Relaxed crystal structures

CaCdO2 (Fd-3m), relaxed in r2SCAN:
{"group": "Fd-3m", "origin": 2, "cell": {"a": 9.486}, "sites": [["Cd", "16c", 0, 0, 0], ["Ca", "16d", 0.5, 0.5, 0.5], ["O", "32e", 0.2509, 0.2509, 0.2509]]}

SrCdO2 (Pmmn), relaxed in r2SCAN:
{"group": "Pmmn", "origin": 2, "cell": {"a": 3.476, "b": 5.013, "c": 6.857}, "sites": [["Cd", "2a", 0.25, 0.25, 0.624], ["Sr", "2a", 0.25, 0.25, 0.141], ["O", "2b", 0.25, 0.75, 0.133], ["O", "2b", 0.25, 0.75, 0.6018]]}
